Relaxed surfaces of MnBe2Si (R3m)

Miller indices refer to the conventional cell with roughly a = 3.6 Å, c = 11.1 Å. A slab's termination, or an adsorbate's site, needn't be the most stable one. Unless it was free, the lattice is the bulk crystal's, which may come from another functional.

A (10-11) slab (8 Be, 4 Mn and 4 Si atoms, net moment 2.7 μB), relaxed in PBEsol with the first 6 atoms held:
16
Lattice="3.5407 0 0 -1.7704 3.8601 0 0 0 25.0132" pbc="T T F"
Mn 1.77 0.789 10.732
Si 0 2.344 11.364
Be 0 0.177 11.959
Be 1.77 0.052 13.054
Mn 0 1.601 13.688
Si 1.77 3.156 14.321
Be 1.77 0.06 7.223
Si 1.77 2.224 7.929
Mn 0 0.656 8.418
Be 0 2.979 9.096
Be 1.77 3.098 10.153
Be 1.77 1.001 14.919
Be 0 0.864 15.99
Mn 1.77 2.423 16.675
Si 1.77 0.145 17.238
Be 0 1.852 17.827

A (10-11) slab (16 Be, 8 Mn and 8 Si atoms, net moment 7.2 μB), relaxed in PBEsol with the first 12 atoms held:
32
Lattice="3.5407 0 0 0 7.7202 0 0 0 26.1076" pbc="T T F"
Be 1.77 3.1 11.191
Be 0 6.96 11.191
Mn 1.77 0.789 11.826
Mn 0 4.649 11.826
Si 0 2.344 12.459
Si 1.77 6.204 12.459
Be 0 0.177 13.054
Be 1.77 4.037 13.054
Be 1.77 0.052 14.148
Be 0 3.912 14.148
Mn 0 1.601 14.783
Mn 1.77 5.461 14.783
Be 0 4.421 7.669
Be 0 2.367 8.165
Be 1.77 6.023 8.245
Mn 1.77 3.899 8.932
Mn 0 0.055 9.028
Si 1.77 1.599 9.324
Si 0 5.449 9.583
Be 0 3.112 10.12
Be 1.77 7.074 10.093
Si 1.77 3.12 15.399
Si 0 7.024 15.406
Be 0 4.773 15.999
Be 1.77 0.861 16.058
Be 1.77 4.696 17.049
Be 0 0.882 17.246
Mn 1.77 2.407 17.711
Mn 0 6.257 17.658
Si 1.77 0.057 18.349
Si 0 3.972 18.312
Be 1.77 5.6 18.894

A (20-25) slab (36 Be, 18 Mn and 18 Si atoms, net moment 18.4 μB), relaxed in PBEsol with the first 24 atoms held:
72
Lattice="7.0814 0 0 -1.7704 9.03 0 0 0 24.581" pbc="T T F"
Be 0 0.044 10.932
Be 3.541 0.044 10.932
Mn 1.77 1.716 11.024
Mn 5.311 1.716 11.024
Si 0 3.392 11.113
Si 3.541 3.392 11.113
Be 1.77 5.187 11.121
Be 5.311 5.187 11.121
Be 0 5.427 12.196
Be 3.541 5.427 12.196
Mn 1.77 7.098 12.288
Mn 5.311 7.098 12.288
Be 0 1.54 12.385
Be 3.541 1.54 12.385
Si 0 8.775 12.377
Si 3.541 8.775 12.377
Be 1.77 1.78 13.46
Be 5.311 1.78 13.46
Mn 0 3.451 13.552
Mn 3.541 3.451 13.552
Si 1.77 5.128 13.641
Si 5.311 5.128 13.641
Be 0 6.922 13.649
Be 3.541 6.922 13.649
Si 3.7 5.314 7.007
Be 3.441 1.691 7.064
Be -0.001 1.96 7.149
Si 5.301 0.613 7.346
Mn 5.01 3.348 7.42
Mn 2.344 3.576 7.473
Si 0.106 4.115 7.825
Be 1.769 5.749 8.065
Be 3.592 7.334 8.168
Be 5.463 5.504 8.256
Be -0.024 7.189 8.418
Si 1.752 1.59 8.519
Mn 1.517 8.864 8.485
Mn -1.56 8.976 8.505
Be 6.313 1.898 9.095
Be 3.977 2.046 9.125
Be 5.276 0.05 9.56
Be 1.744 3.656 9.63
Be 5.349 3.681 9.638
Mn 3.528 5.254 9.622
Mn 0.045 5.419 9.835
Si 1.912 7.066 9.875
Si 5.187 7.069 9.853
Be -0.008 8.436 10.086
Be 1.788 7.202 14.743
Be 5.293 7.231 14.721
Mn 0.014 8.769 14.789
Si 0.083 1.434 14.896
Si 3.462 1.44 14.894
Be 1.771 3.298 14.867
Mn 3.533 8.914 14.945
Be 5.311 2.777 15.308
Be 0.015 3.593 15.885
Be 3.522 3.569 15.9
Mn 1.794 5.198 16.044
Mn 5.275 5.258 15.991
Si 0.006 6.773 16.063
Si 3.529 6.863 16.204
Be -1.667 8.626 16.394
Be 1.673 8.626 16.399
Be 1.769 0.954 16.808
Mn 3.962 1.701 17.156
Mn 6.663 1.71 17.154
Si 1.763 3.155 17.331
Be 3.546 8.993 17.322
Be 0.052 4.946 17.415
Si 5.311 3.535 17.539
Be 3.477 4.913 17.454

A (10-14) slab (10 Be, 5 Mn and 5 Si atoms, net moment 7.6 μB), relaxed in PBEsol with the first 6 atoms held:
20
Lattice="3.5407 0 0 0 5.5291 0 0 0 23.529" pbc="T T F"
Be 0 1.597 10.196
Be 0 3.385 11.269
Si 1.77 1.637 11.671
Mn 0 5.513 11.968
Be 1.77 3.865 12.26
Be 1.77 0.124 13.333
Si 1.77 2.522 7.259
Mn 0 1.071 7.879
Be 1.77 4.737 8.043
Be 0 3.425 8.116
Be 1.77 1.023 9.201
Si 0 4.954 9.656
Mn 1.77 3.182 9.841
Si 0 3.894 13.744
Mn 1.77 2.269 14.002
Be 0 0.639 14.272
Be 0 2.239 15.626
Si 1.77 0.643 15.784
Mn 0 4.558 16.048
Be 1.77 3.113 16.265

A (0001) slab (12 Be, 6 Mn and 6 Si atoms, net moment 4.7 μB), relaxed in PBEsol with the first 10 atoms held:
24
Lattice="3.5407 0 0 0 6.1327 0 0 0 25.447" pbc="T T F"
Si 0 2.044 10.862
Si 1.77 5.111 10.862
Be 0 0 11.927
Be 1.77 3.066 11.927
Be 1.77 1.022 12.337
Be 0 4.088 12.337
Mn 0 2.044 13.252
Mn 1.77 5.111 13.252
Si 1.77 1.022 14.585
Si 0 4.088 14.585
Si 0 0.005 7.199
Be 1.77 1.056 8.27
Be 0 4.087 8.316
Be 1.77 5.121 8.363
Be 0 2.024 8.493
Mn 1.77 3.086 9.487
Mn 0 6.11 9.628
Be 0 0.018 15.593
Be 0 2.136 15.689
Be 1.77 4.968 15.652
Mn 1.77 0.756 16.927
Be 1.77 3.022 16.906
Mn 0 4.413 16.986
Si 0 2.106 17.92

A (11-23) slab (28 Be, 14 Mn and 14 Si atoms, net moment 12.4 μB), relaxed in PBEsol with the first 22 atoms held:
56
Lattice="6.5657 0 0 -2.9814 7.7001 0 0 0 25.4712" pbc="T T F"
Si 5.187 1.547 10.91
Si 0.414 5.398 10.91
Be 1.402 3.366 11.367
Be 3.194 7.216 11.367
Be 2.76 1.794 11.543
Be -2.013 5.644 11.543
Mn -0.941 3.718 11.936
Mn 0.851 7.568 11.936
Si 1.486 0.214 12.508
Si 3.278 4.064 12.508
Be 4.266 2.033 12.966
Be -0.508 5.883 12.966
Be 5.624 0.461 13.142
Be 0.851 4.311 13.142
Mn 1.923 2.384 13.535
Mn 3.715 6.234 13.535
Si -0.423 2.731 14.107
Si 1.369 6.581 14.107
Be 0.564 0.7 14.564
Be 2.356 4.55 14.564
Be 3.715 2.978 14.741
Be -1.059 6.828 14.741
Si 4.066 0.24 7.731
Si -0.788 4.496 7.763
Be 0.55 2.728 7.852
Be 1.829 0.901 8.147
Be 3.556 4.558 8.401
Mn 4.606 2.597 8.628
Mn 6.085 0.939 8.674
Be 1.209 4.887 8.723
Mn -0.354 6.552 8.895
Si 2.324 2.921 9.316
Si -2.546 6.64 9.357
Be 1.764 6.887 9.634
Be 3.344 0.871 9.752
Be -0.095 3.052 9.858
Be -1.498 4.643 9.861
Mn 1.076 1.129 10.348
Mn 2.751 5.028 10.442
Mn 4.905 0.934 15.198
Mn 0.195 4.83 15.247
Si 2.445 1.328 15.588
Si 4.301 5.147 15.565
Be 2.275 6.063 16.041
Be 5.193 3.259 16.233
Be 0.4 7.129 16.417
Mn 2.699 3.653 16.592
Mn -2.062 7.383 16.576
Be -0.205 1.613 16.781
Be 4.01 1.771 17.195
Be -0.841 5.497 17.262
Si 0.495 3.607 17.41
Be 1.743 1.754 17.596
Be 3.536 5.564 17.657
Si 2.372 7.618 17.675
Mn 1.272 5.618 18.1

A (11-26) slab (16 Be, 8 Mn and 8 Si atoms, net moment 11 μB), relaxed in PBEsol with the first 12 atoms held:
32
Lattice="5.5291 0 0 -2.2674 5.6981 0 0 0 24.2757" pbc="T T F"
Be 3.586 3.627 10.439
Be 3.107 5.636 10.722
Si 1.358 3.841 10.988
Mn -0.295 2.083 11.353
Be 3.586 0.327 11.722
Be 3.107 2.336 12.005
Si 1.358 0.54 12.271
Mn 2.967 4.481 12.635
Be 1.319 2.725 13.005
Be 0.839 4.734 13.287
Si -0.909 2.938 13.554
Mn 2.967 1.181 13.918
Si 0.287 2.258 7.242
Mn 4.257 0.445 7.661
Be 0.365 4.484 7.773
Be 1.988 0.806 7.937
Si -1.844 4.703 8.407
Mn 1.936 3.054 8.781
Be 0.399 1.233 9.25
Be -0.245 3.201 9.354
Si 3.581 1.477 9.689
Mn -0.246 5.363 10.088
Be 0.689 1.322 14.34
Be -0.885 5.022 14.427
Si 2.401 5.323 14.773
Mn 0.867 3.387 15.144
Be 4.585 1.849 15.551
Be 0.602 5.529 16.081
Si 2.458 2.07 16.21
Mn 0.705 0.445 16.368
Be -0.895 3.892 16.45
Be 2.486 4.256 16.675

A (10-14) slab (40 Be, 20 Mn and 20 Si atoms, net moment 27.8 μB), relaxed in PBEsol with the first 24 atoms held:
80
Lattice="8.9843 0 0 -2.1788 8.7161 0 0 0 23.529" pbc="T T F"
Be 0.983 1.259 10.196
Be 7.177 3.438 10.196
Be 4.386 5.617 10.196
Be 1.595 7.796 10.196
Be 4.874 0.489 11.269
Be 2.083 2.668 11.269
Be -0.707 4.847 11.269
Be 5.486 7.026 11.269
Si 2.403 0.2 11.671
Si -0.388 2.379 11.671
Si 5.805 4.558 11.671
Si 3.015 6.737 11.671
Mn 6.184 2.166 11.968
Mn 3.393 4.345 11.968
Mn 0.602 6.524 11.968
Mn 6.795 8.703 11.968
Be 3.774 1.957 12.26
Be 0.983 4.136 12.26
Be 7.177 6.315 12.26
Be 4.386 8.494 12.26
Be 7.665 1.187 13.333
Be 4.874 3.366 13.333
Be 2.083 5.545 13.333
Be -0.707 7.724 13.333
Si 2.967 0.923 7.139
Si 0.219 3.049 7.272
Si 6.396 5.315 7.297
Si 3.517 7.489 7.272
Mn 0.541 0.712 7.734
Mn 1.172 7.234 7.734
Mn 6.919 3.135 7.935
Be -0.513 5.014 7.865
Mn 4.154 5.294 7.935
Be 5.601 7.255 7.865
Be 7.009 0.541 8.019
Be 4.277 2.601 8.038
Be 1.615 4.752 8.019
Be -1.239 7.043 8.06
Be 4.623 0.256 8.511
Be 1.918 2.368 8.511
Be -0.016 8.609 9.028
Be 8.26 1.907 9.155
Be 2.638 6.297 9.155
Be 5.367 3.997 9.269
Si 5.874 1.716 9.613
Si 3.031 3.936 9.613
Si 0.217 6.101 9.651
Si 6.478 8.227 9.651
Mn 6.725 5.736 9.794
Mn 0.525 3.659 9.855
Mn 4.034 7.933 9.855
Mn 3.426 1.511 9.964
Si 5.155 0.914 13.743
Si 2.428 3.044 13.743
Si -0.419 5.262 13.696
Si 5.819 7.407 13.696
Mn 2.734 0.625 14.029
Mn 0.071 2.964 14.062
Mn 6.173 5.03 14.052
Mn 3.47 7.325 14.062
Be 0.407 0.528 14.276
Be 6.626 2.716 14.259
Be 3.819 4.908 14.259
Be 1.026 7.06 14.276
Be 1.507 1.757 15.647
Be 1.951 8.426 15.647
Be 3.679 1.835 15.704
Be 7.497 3.961 15.747
Be 4.816 6.054 15.747
Si -0.588 7.877 15.703
Si 8.112 1.67 15.805
Si 5.068 3.614 15.76
Si 2.444 6.096 15.805
Mn 5.875 1.22 15.94
Mn 2.55 3.816 15.94
Mn 0.223 5.507 15.864
Mn 5.9 8.089 15.864
Be 7.004 6.093 15.981
Be 0.438 3.405 16.431
Be 3.809 7.787 16.431
